Relaxed structures from a DFT study of interstitial C near the interface of SiO2 on 4H-SiC(1-100)

They can include metastable forms and reference structures, such as a clean host or a free molecule. Learned potentials proposed many of the starting structures, and made any amorphous part.

A periodic cell (C81H4O69Si112, charge +2), relaxed in r2SCAN:
266
Lattice="12.3112 0 0 0 10.0772 0 -0.1149 0.7693 25.09" pbc="T T T"
Si 7.632 5.165 0.172
Si 4.544 5.292 0.178
C 7.764 7.07 0.2
C 1.502 7.195 0.241
C 4.614 7.203 0.154
H 3.045 10.041 0.171
Si 10.763 5.153 0.342
Si 1.493 5.305 0.313
C 10.75 7.045 0.365
Si 6.171 7.782 1.047
Si 6.105 2.701 1.128
Si 3.04 2.794 1.127
C 9.164 4.55 1.122
C 6.088 4.585 1.052
Si 3.067 7.776 1.125
Si -0.006 2.665 1.154
Si 9.194 2.707 1.216
C 0.001 4.549 1.175
C 3.047 4.688 1.188
Si 9.22 7.766 1.188
Si 12.289 7.773 1.173
C 3.053 9.643 1.196
C 6.176 9.665 1.154
C 9.2 9.662 1.173
C 12.243 9.651 1.192
Si 1.507 0.208 2.033
Si 4.604 0.215 2.011
C 1.537 2.1 2.031
C 4.564 2.113 2.005
Si 7.673 0.201 2.078
Si 10.73 0.197 2.086
C 7.642 2.097 2.062
C 10.751 2.092 2.069
Si 6.121 5.229 2.867
Si 9.188 5.223 2.904
Si 12.29 5.214 2.942
Si 3.055 5.265 2.943
C 6.155 7.128 2.853
C 9.214 7.119 2.945
C 12.291 7.115 2.941
C 3.061 7.152 2.919
Si 1.52 2.72 3.806
Si 4.581 2.723 3.787
Si 7.656 2.718 3.815
Si 10.745 2.716 3.823
C 1.518 4.609 3.843
C 4.595 4.614 3.805
C 7.654 4.606 3.8
C 10.734 4.603 3.816
Si 7.67 7.748 3.799
Si 10.753 7.744 3.825
Si 1.519 7.761 3.812
Si 4.611 7.766 3.773
C 1.506 9.648 3.82
C 7.673 9.635 3.842
C 4.603 9.653 3.801
C 10.74 9.633 3.852
Si 3.055 0.199 4.683
Si 6.13 0.201 4.695
Si 9.205 0.194 4.72
Si 12.284 0.197 4.707
C 3.053 2.094 4.693
C 6.118 2.094 4.69
C 9.2 2.091 4.71
C 12.286 2.094 4.705
Si 1.511 5.24 5.606
Si 4.597 5.242 5.572
Si 7.665 5.239 5.576
Si 10.74 5.236 5.588
C 1.515 7.134 5.607
C 4.602 7.138 5.573
C 7.672 7.13 5.587
C 10.749 7.127 5.61
Si 6.125 2.72 6.447
Si 3.051 2.722 6.451
Si 9.199 2.718 6.471
Si 12.275 2.718 6.464
C 3.059 4.612 6.493
C 6.127 4.607 6.466
C 9.21 4.607 6.489
C 12.272 4.607 6.502
Si -0.028 7.755 6.486
Si 3.062 7.758 6.466
Si 6.138 7.762 6.458
Si 9.208 7.755 6.477
C -0.03 9.642 6.496
C 3.052 9.645 6.475
C 6.132 9.648 6.479
C 9.208 9.641 6.503
C 1.504 2.092 7.34
C 4.589 2.097 7.329
Si 4.592 10.28 7.341
C 7.657 2.095 7.357
C 10.738 2.096 7.372
Si 1.511 10.275 7.35
Si 7.667 10.279 7.364
Si 10.744 10.274 7.374
Si 6.132 5.244 8.222
C 6.148 7.136 8.239
Si 3.066 5.238 8.266
Si 9.213 5.237 8.265
Si 12.267 5.233 8.275
C -0.034 7.127 8.293
C 3.065 7.132 8.275
C 9.208 7.128 8.273
Si 1.494 2.715 9.083
Si 4.596 2.731 9.07
Si 7.651 2.724 9.116
Si 10.721 2.721 9.133
C 7.66 4.611 9.109
Si 1.52 7.757 9.129
Si 4.631 7.761 9.121
Si 7.671 7.767 9.142
C 4.594 9.644 9.123
C 1.502 4.604 9.152
C 4.617 4.618 9.169
C 10.743 4.613 9.238
Si 10.725 7.748 9.157
C 1.509 9.637 9.152
C 10.744 9.632 9.174
C 7.672 9.651 9.153
C 3.046 2.082 9.917
C -0.038 2.068 9.991
C 6.094 2.096 9.983
C 9.184 2.09 10.014
Si -0.03 10.27 10.025
Si 3.062 10.264 9.995
Si 6.122 10.289 10
Si 9.206 10.285 10.043
Si 7.663 5.256 10.847
Si 1.511 5.227 10.914
C 4.67 7.156 10.912
C 7.68 7.155 10.936
Si 4.676 5.262 10.961
C 1.52 7.133 10.979
C 10.724 7.14 11.024
Si 10.752 5.23 11.066
Si 3.024 2.751 11.597
Si -0.029 7.858 11.635
Si 6.057 2.721 11.726
Si 12.229 2.659 11.726
Si 9.182 2.694 11.777
C 9.138 4.576 11.796
C 3.065 4.652 11.767
Si 3.142 7.782 11.752
Si 6.173 7.834 11.832
C 3.064 9.643 11.797
C 6.121 9.715 11.783
C 9.213 9.705 11.849
C 0.034 4.529 11.925
C 6.22 4.586 11.875
Si 9.154 7.835 11.871
C -0.017 9.663 11.895
C 1.519 2.109 12.562
C 4.456 2.151 12.647
C 7.58 2.137 12.651
C 10.722 2.081 12.664
Si 1.572 10.267 12.725
Si 4.582 10.318 12.688
Si 7.636 10.344 12.696
Si 10.736 10.305 12.812
O 8.733 4.949 13.17
O 3.384 7.084 13.232
Si 3.071 5.518 13.428
Si 7.181 4.481 13.542
O 11.978 7.228 13.486
O 6.387 7.508 13.455
O 8.979 7.573 13.509
H 10.712 2.522 13.669
Si 0.557 4.411 13.721
O 1.701 2.985 13.803
O 7.307 2.864 13.903
Si 3.728 2.949 14.118
H 4.61 9.865 14.093
O 1.615 5.531 14.155
O 7.615 9.721 14.206
O 3.999 4.535 14.349
O 1.732 9.763 14.251
C 11.339 7.032 14.426
Si 7.647 8.089 14.354
O 10.871 9.883 14.402
O 11.666 4.444 14.781
O 6.69 5.179 14.875
O 3.745 2.146 15.469
O 2.813 7.741 15.736
Si 1.79 9.002 15.693
O 7.643 7.771 15.932
O 0.252 8.502 15.921
Si 11.198 9.412 15.946
Si 11.295 4.436 16.399
Si 6.087 5.137 16.378
O 5.056 6.384 16.471
O 10.923 2.895 16.649
O 9.945 8.648 16.553
O 5.421 3.702 16.73
O 10.009 5.302 16.823
O 2.274 10.073 16.797
Si 4.075 2.861 16.918
Si 3.99 7.52 16.86
O 11.59 10.562 16.974
O 4.63 9.022 17.102
O 2.936 3.962 17.225
O 0.347 4.842 17.204
Si 8.522 8.291 17.242
O 7.334 5.174 17.36
Si 11.759 1.915 17.625
O 1 2.371 17.666
Si 3.597 10.133 17.757
O 4.168 1.572 17.884
Si 1.483 3.901 17.924
Si 8.804 5.425 17.942
O 7.804 9.564 17.974
O 3.23 7.118 18.229
O 8.761 7.036 18.271
O 11.21 2.091 19.102
O 9.004 4.283 19.091
O 3.207 9.595 19.228
O 1.686 4.255 19.463
Si 8.048 10.177 19.503
Si 3.333 8.006 19.594
O 9.633 9.792 19.615
O 7.921 1.765 19.747
O 4.825 7.757 20.144
Si 8.594 3.218 20.3
O 11.691 8.137 20.36
O 2.077 7.586 20.487
O 7.026 9.304 20.463
Si 11.311 2.119 20.715
Si 10.672 9.349 20.776
Si 1.167 4.319 20.994
O 0.371 5.729 21.133
Si 0.603 7.335 21.105
Si 6.121 8.059 21.07
O 9.891 2.747 21.153
O 6.949 6.673 21.231
O 11.538 10.665 21.181
O 0.185 3.062 21.258
O 7.8 4.192 21.366
O 9.624 8.953 21.928
O 2.473 4.152 21.963
Si 7.811 5.634 22.147
O 9.25 6.406 22.357
O 5.496 8.34 22.525
O 0.611 7.921 22.593
Si 9.361 7.878 23.069
O 2.944 8.965 23.106
Si 2.773 4.514 23.509
Si 4.481 8.934 23.609
O 7.317 5.45 23.699
Si 1.418 8.81 23.651
O 0.794 10.327 23.698
O 4.971 10.499 23.732
O 4.12 5.426 23.762
O 7.654 0.904 23.851
O 10.506 0.88 23.887
O 1.479 5.427 23.909
O 7.985 8.237 23.898
H 10.713 5.498 24.025
O 10.64 8.138 24.037
Si 6.178 1.125 24.544
Si 11.994 1.053 24.562
Si 9.077 1.214 24.59
O 2.878 3.264 24.578
O 5.965 2.735 24.742
O -0.085 2.672 24.767
O 9.086 2.836 24.807

A periodic cell (C81H4O69Si112), relaxed in r2SCAN:
266
Lattice="12.3112 0 0 0 10.0772 0 -0.1149 0.7693 25.09" pbc="T T T"
C 4.595 7.225 0.15
Si 7.619 5.197 0.182
Si 4.52 5.313 0.172
C 7.757 7.103 0.187
C 1.478 7.213 0.217
H 3.021 10.064 0.165
Si 10.739 5.173 0.347
Si 1.469 5.323 0.302
C 10.737 7.065 0.363
C 6.066 4.611 1.047
Si 6.154 7.807 1.041
Si 6.085 2.726 1.13
Si 3.016 2.816 1.119
C 9.143 4.574 1.127
Si 3.042 7.796 1.118
Si 9.174 2.729 1.22
Si 12.284 2.682 1.151
C 12.291 4.568 1.169
C 3.022 4.71 1.179
Si 9.205 7.792 1.184
Si 12.273 7.792 1.174
C 3.03 9.664 1.189
C 6.156 9.69 1.151
C 9.181 9.687 1.171
C 12.223 9.67 1.183
Si 1.485 0.228 2.034
Si 4.58 0.237 2.013
C 1.515 2.12 2.026
C 4.54 2.136 1.999
Si 7.652 0.224 2.081
Si 10.711 0.219 2.088
C 7.621 2.12 2.061
C 10.731 2.114 2.066
C 6.134 7.152 2.843
Si 9.166 5.246 2.911
Si 12.267 5.234 2.943
Si 3.027 5.285 2.943
Si 6.096 5.252 2.87
C 9.193 7.143 2.937
C 12.271 7.136 2.935
C 3.035 7.173 2.909
Si 1.495 2.741 3.811
Si 4.554 2.745 3.792
Si 7.635 2.741 3.822
Si 10.725 2.738 3.829
C 1.492 4.631 3.84
C 4.568 4.636 3.8
C 7.628 4.629 3.797
C 10.711 4.625 3.812
Si 1.495 7.782 3.818
Si 4.585 7.788 3.772
Si 7.648 7.771 3.802
Si 10.731 7.766 3.828
C 1.482 9.67 3.815
C 4.578 9.676 3.796
C 7.652 9.659 3.838
C 10.719 9.655 3.846
Si 3.029 0.219 4.691
Si 6.106 0.222 4.7
Si 9.185 0.217 4.727
Si 12.26 0.219 4.717
C 3.026 2.116 4.694
C 6.095 2.116 4.685
C 9.182 2.115 4.712
C 12.263 2.117 4.706
Si 1.477 5.261 5.616
Si 4.565 5.263 5.579
Si 7.637 5.261 5.582
Si 10.712 5.26 5.593
C 1.485 7.156 5.602
C 4.573 7.16 5.562
C 7.644 7.154 5.58
C 10.721 7.151 5.602
Si 3.018 2.74 6.466
Si 6.101 2.74 6.454
Si 9.185 2.742 6.488
Si 12.249 2.742 6.481
C 3.025 4.631 6.49
C 6.097 4.628 6.462
C 9.18 4.63 6.48
C 12.237 4.632 6.504
Si 3.031 7.777 6.474
Si 6.108 7.781 6.462
Si 9.182 7.779 6.484
Si 12.252 7.776 6.498
C 3.022 9.666 6.471
C 6.108 9.668 6.473
C 9.188 9.667 6.498
C 12.254 9.665 6.493
C 4.564 2.114 7.321
Si 4.564 10.296 7.346
C 1.47 2.115 7.352
C 7.639 2.117 7.351
C 10.724 2.124 7.396
Si 1.48 10.297 7.368
Si 7.647 10.301 7.366
Si 10.723 10.301 7.395
Si 6.095 5.261 8.233
C 6.112 7.154 8.232
Si 3.018 5.258 8.277
Si 9.179 5.262 8.265
Si 12.217 5.261 8.298
C 3.027 7.153 8.262
C 9.177 7.157 8.261
C 12.237 7.153 8.286
Si 1.453 2.732 9.122
Si 4.564 2.742 9.074
Si 7.637 2.745 9.121
C 1.451 4.622 9.149
C 7.631 4.632 9.099
Si 1.478 7.777 9.148
Si 4.589 7.77 9.13
Si 7.64 7.789 9.14
C 1.47 9.664 9.148
C 4.567 9.653 9.113
C 7.653 9.675 9.141
Si 10.719 2.753 9.187
C 4.574 4.63 9.16
C 10.679 4.643 9.246
Si 10.693 7.776 9.185
C 10.724 9.669 9.178
C 3.021 2.083 9.902
C 6.08 2.11 9.957
C 9.17 2.122 10.026
Si 3.03 10.263 9.997
Si 6.099 10.303 9.987
C 12.264 2.132 10.106
Si 9.188 10.309 10.055
Si 12.256 10.304 10.081
Si 7.616 5.273 10.848
Si 1.429 5.268 10.916
C 1.475 7.159 10.927
C 4.623 7.152 10.915
C 7.634 7.172 10.919
Si 4.604 5.259 10.969
C 10.661 7.169 10.998
Si 10.605 5.274 11.103
Si 2.995 2.737 11.596
Si 6.031 2.716 11.713
C 2.987 4.624 11.736
Si 9.163 2.745 11.797
C 6.168 4.595 11.825
Si 3.071 7.734 11.761
Si 6.128 7.841 11.819
Si 12.237 7.791 11.807
C 3.042 9.605 11.78
C 6.107 9.715 11.753
C 9.19 9.708 11.849
Si 12.254 2.783 11.926
C 8.975 4.619 11.942
C 12.206 4.677 11.943
Si 9.129 7.832 11.862
C -0.053 9.656 11.877
C 1.572 2.083 12.638
C 4.478 2.128 12.571
C 7.579 2.132 12.609
Si 4.558 10.314 12.639
C 10.688 2.116 12.714
Si 1.538 10.252 12.68
Si 7.62 10.348 12.673
Si 10.732 10.315 12.796
O 3.251 6.963 13.214
Si 7.38 4.535 13.315
O 12.209 7.139 13.312
Si 2.965 5.373 13.44
O 6.317 7.541 13.453
O 8.897 7.476 13.481
Si 0.057 5.543 13.62
H 10.632 2.511 13.739
O 7.478 2.956 13.821
O 2.084 2.574 13.93
H 4.597 9.861 14.044
Si 3.729 2.817 14.093
O 1.543 5.286 14.193
O 1.714 9.743 14.208
O 7.596 9.709 14.174
O 3.997 4.441 14.301
Si 7.615 8.082 14.33
O 10.824 9.835 14.367
O 6.966 5.241 14.709
O 11.368 5.151 14.827
O 4.156 2.079 15.435
Si 1.793 9.013 15.646
O 2.823 7.751 15.704
O 7.674 7.837 15.928
Si 11.221 9.424 15.893
O 0.269 8.524 15.955
O 8.724 1.421 16.104
Si 6.244 5.207 16.186
O 5.151 6.421 16.245
C 8.416 2.457 16.419
O 11.167 3.107 16.412
Si 11.413 4.706 16.384
O 9.985 8.707 16.624
O 5.599 3.799 16.678
Si 4.081 7.53 16.723
O 2.358 10.114 16.71
O 11.612 0.625 16.787
Si 4.3 2.869 16.839
O 4.717 9.036 16.967
O 3.088 3.904 17.127
O 0.548 4.955 17.118
O 10.19 5.418 17.146
O 7.447 5.343 17.213
Si 8.53 8.359 17.245
Si 11.819 2.046 17.446
Si 3.706 10.166 17.629
O 1.057 2.442 17.694
O 4.326 1.585 17.845
Si 1.637 3.954 17.825
Si 8.817 5.535 17.999
O 7.764 9.611 17.992
O 3.413 7.096 18.145
O 8.724 7.146 18.339
O 11.121 2.178 18.891
O 8.847 4.37 19.142
O 3.324 9.603 19.103
O 1.875 4.359 19.367
Si 3.413 8.022 19.482
Si 8.027 10.205 19.513
O 9.612 9.832 19.608
O 7.886 1.791 19.783
O 4.851 7.768 20.156
Si 8.561 3.254 20.312
O 2.111 7.652 20.347
O 11.726 8.196 20.29
Si 11.321 2.189 20.5
O 7.04 9.323 20.506
Si 10.705 9.403 20.716
Si 1.241 4.374 20.852
O 11.572 0.671 21.02
O 0.226 3.123 20.997
O 0.435 5.78 21.014
Si 0.655 7.388 21
O 9.932 2.801 21.051
Si 6.132 8.071 21.085
O 6.955 6.678 21.246
O 7.809 4.178 21.454
O 2.456 4.176 21.937
O 9.718 8.985 21.919
Si 7.823 5.652 22.166
O 9.26 6.439 22.349
O 0.659 7.94 22.508
O 5.5 8.347 22.543
Si 9.399 7.912 23.053
O 2.937 9.001 23.103
Si 2.741 4.538 23.486
Si 1.402 8.823 23.62
Si 4.472 8.954 23.607
O 7.32 5.484 23.712
O 0.755 10.332 23.671
O 4.962 10.521 23.723
O 7.635 0.931 23.85
O 4.088 5.452 23.752
O 10.481 0.898 23.879
O 1.448 5.448 23.894
O 8.02 8.271 23.886
H 10.68 5.516 24.031
O 10.676 8.148 24.034
Si 6.16 1.151 24.546
Si 11.971 1.066 24.554
Si 9.058 1.238 24.592
O 2.85 3.291 24.562
O 5.946 2.76 24.739
O -0.106 2.686 24.759
O 9.069 2.86 24.807

A periodic cell (C81H4O69Si112, charge +2), relaxed in r2SCAN:
266
Lattice="12.3112 0 0 0 10.0772 0 -0.1149 0.7693 25.09" pbc="T T T"
Si 7.633 5.175 0.181
Si 4.544 5.283 0.161
C 7.769 7.078 0.205
C 1.507 7.189 0.241
C 4.618 7.196 0.151
H 3.055 10.033 0.168
Si 10.766 5.151 0.335
Si 1.498 5.299 0.305
C 10.753 7.043 0.366
Si 6.174 7.779 1.046
Si 0.002 2.659 1.147
Si 6.112 2.698 1.128
Si 3.046 2.789 1.112
C 9.168 4.548 1.12
C 6.089 4.582 1.052
Si 3.073 7.768 1.122
Si 9.2 2.705 1.215
C 0.005 4.544 1.167
C 3.054 4.681 1.179
Si 9.226 7.766 1.19
Si 12.296 7.768 1.171
C 3.061 9.636 1.193
C 12.25 9.646 1.185
C 6.182 9.662 1.153
C 9.208 9.661 1.171
Si 1.516 0.202 2.026
Si 4.611 0.21 2.011
C 1.546 2.094 2.024
C 4.569 2.108 2.003
Si 7.68 0.197 2.075
Si 10.739 0.193 2.08
C 7.65 2.092 2.063
C 10.759 2.088 2.064
Si -0.009 5.207 2.934
Si 6.127 5.223 2.864
Si 9.197 5.218 2.9
Si 3.069 5.256 2.935
C -0.007 7.108 2.938
C 3.075 7.144 2.917
C 6.164 7.122 2.852
C 9.223 7.114 2.945
Si 1.535 2.712 3.8
Si 4.59 2.716 3.788
Si 7.668 2.712 3.816
Si 10.761 2.709 3.819
C 1.534 4.601 3.831
C 4.607 4.606 3.808
C 7.662 4.599 3.797
C 10.745 4.596 3.808
Si 7.679 7.742 3.796
Si 10.766 7.738 3.819
Si 1.534 7.754 3.807
Si 4.623 7.758 3.773
C 1.52 9.64 3.814
C 4.614 9.646 3.802
C 7.685 9.629 3.841
C 10.754 9.627 3.846
Si -0.011 0.19 4.701
Si 3.067 0.19 4.684
Si 6.142 0.193 4.695
Si 9.221 0.187 4.714
C -0.009 2.086 4.7
C 3.063 2.086 4.698
C 6.131 2.087 4.693
C 9.218 2.084 4.712
Si 1.535 5.231 5.592
Si 4.613 5.232 5.578
Si 7.676 5.23 5.569
Si 10.758 5.229 5.575
C 1.536 7.125 5.601
C 4.62 7.128 5.576
C 7.684 7.122 5.585
C 10.766 7.12 5.604
Si -0.008 2.709 6.461
Si 3.064 2.71 6.46
Si 6.141 2.708 6.452
Si 9.227 2.707 6.473
C -0.015 4.598 6.472
C 3.077 4.601 6.497
C 6.148 4.597 6.48
C 9.22 4.596 6.475
Si -0.006 7.749 6.475
Si 3.08 7.748 6.471
Si 9.223 7.748 6.461
Si 6.153 7.75 6.462
C -0.008 9.634 6.488
C 3.066 9.635 6.477
C 6.149 9.636 6.481
C 9.23 9.635 6.497
C 4.606 2.083 7.334
Si 4.605 10.265 7.344
C 1.518 2.084 7.358
C 7.684 2.084 7.359
C 10.772 2.086 7.382
Si 1.528 10.267 7.361
Si 7.689 10.266 7.354
Si 10.773 10.267 7.366
Si -0.003 5.228 8.229
Si 6.147 5.227 8.243
Si 9.23 5.229 8.235
Si 3.081 5.228 8.274
C -0.008 7.121 8.274
C 3.084 7.122 8.277
C 6.165 7.119 8.256
C 9.227 7.121 8.256
Si 1.516 2.7 9.118
Si 4.607 2.708 9.079
Si 7.677 2.708 9.113
Si 10.793 2.705 9.149
C 1.512 4.593 9.141
C 7.691 4.603 9.148
C 10.775 4.601 9.144
Si 4.639 7.739 9.14
Si 7.696 7.747 9.126
Si 1.536 7.751 9.146
Si 10.757 7.754 9.122
C 4.614 9.621 9.125
C 4.638 4.598 9.185
C 1.522 9.633 9.156
C 7.7 9.632 9.151
C 10.779 9.638 9.165
C 3.073 2.054 9.932
C 6.128 2.077 9.968
C 9.226 2.088 10.016
Si 3.077 10.235 10.009
Si 6.139 10.27 9.982
Si 9.243 10.285 10.009
C 0.009 2.098 10.107
Si 0.002 10.272 10.072
Si 1.501 5.242 10.897
Si 7.684 5.212 10.897
Si 10.791 5.228 10.884
C 1.528 7.132 10.941
C 4.689 7.119 10.947
Si 4.663 5.225 10.989
C 7.721 7.105 10.983
C 10.721 7.112 10.957
O 9.257 4.489 11.468
Si 3.055 2.702 11.633
Si 6.076 2.679 11.715
C 3.041 4.595 11.746
Si 9.227 7.881 11.704
Si 9.25 2.691 11.758
Si 3.122 7.707 11.789
Si -0.018 7.763 11.809
Si 6.179 7.817 11.836
C 3.092 9.575 11.8
C 6.158 9.685 11.764
C 9.248 9.703 11.834
Si 0.019 2.751 11.916
C 6.274 4.542 11.929
C 12.235 4.644 11.904
C -0.018 9.627 11.879
C 4.536 2.106 12.63
C 7.653 2.156 12.591
Si 7.67 10.362 12.613
C 1.628 2.038 12.674
C 10.743 2.136 12.707
Si 1.58 10.207 12.7
Si 4.598 10.292 12.667
Si 10.789 10.318 12.798
O 3.28 6.936 13.243
O 12.136 7.097 13.301
Si 2.947 5.35 13.448
O 6.385 7.547 13.5
Si 0.023 5.502 13.609
O 9.022 7.637 13.627
H 10.676 2.513 13.738
Si 6.987 4.343 13.735
C 8.883 6.358 13.825
O 7.334 2.732 13.886
C 8.559 5.197 13.906
O 2.124 2.453 13.997
O 1.507 5.266 14.149
H 4.65 9.818 14.068
Si 3.755 2.774 14.193
O 1.708 9.659 14.213
O 7.624 9.838 14.177
O 3.883 4.4 14.342
O 10.786 9.857 14.362
Si 7.434 8.284 14.483
O 11.359 5.061 14.805
O 6.18 4.795 15.001
O 4.3 2.156 15.557
Si 1.707 8.967 15.681
O 2.731 7.703 15.778
O 0.166 8.51 15.94
Si 11.133 9.419 15.908
O 7.507 7.918 16.009
Si 11.297 4.673 16.386
O 10.963 3.09 16.462
O 9.863 8.661 16.539
Si 5.976 5.101 16.567
O 5.03 6.416 16.578
O 11.438 0.608 16.828
O 2.2 10.085 16.753
Si 3.901 7.51 16.908
Si 4.141 2.837 17.032
O 2.871 3.835 17.051
O 0.408 4.929 17.136
O 7.44 5.276 17.149
O 10.1 5.479 17.09
O 4.529 9.018 17.141
O 5.389 3.805 17.332
Si 8.463 8.391 17.315
Si 11.634 2.034 17.498
O 0.874 2.417 17.73
Si 1.478 3.921 17.849
Si 3.475 10.127 17.773
O 4.046 1.547 17.995
Si 8.764 5.528 18.008
O 7.743 9.685 17.991
O 3.153 7.085 18.276
O 8.616 7.139 18.348
O 10.967 2.155 18.95
O 8.829 4.364 19.139
O 3.058 9.566 19.23
O 1.78 4.34 19.372
Si 8.004 10.224 19.545
Si 3.277 7.998 19.618
O 9.575 9.769 19.609
O 7.881 1.795 19.818
O 4.793 7.804 20.133
Si 8.539 3.262 20.341
O 11.677 8.151 20.369
O 6.996 9.324 20.487
Si 11.255 2.171 20.552
O 2.072 7.56 20.564
Si 10.656 9.373 20.751
Si 1.189 4.335 20.882
O 11.508 0.647 21.045
O 0.197 3.066 21.013
O 9.892 2.827 21.122
O 0.346 5.716 21.084
Si 0.574 7.322 21.116
Si 6.088 8.07 21.066
O 6.916 6.679 21.217
O 7.759 4.194 21.444
O 2.435 4.147 21.934
O 9.645 9.001 21.946
Si 7.782 5.664 22.159
O 9.222 6.444 22.344
O 5.479 8.327 22.53
O 0.579 7.89 22.615
Si 9.356 7.908 23.067
O 2.933 8.958 23.108
Si 2.755 4.509 23.478
Si 1.406 8.794 23.646
Si 4.47 8.931 23.61
O 4.107 5.42 23.744
O 7.298 5.486 23.71
O 0.781 10.312 23.68
O 4.969 10.495 23.734
O 7.655 0.907 23.848
O 10.506 0.882 23.88
O 1.473 5.426 23.9
O 7.98 8.255 23.904
H 10.708 5.502 24.016
O 10.633 8.146 24.044
Si 6.178 1.122 24.541
Si 11.995 1.048 24.552
Si 9.079 1.214 24.586
O 2.873 3.264 24.56
O 5.968 2.732 24.742
O -0.078 2.666 24.76
O 9.089 2.836 24.806
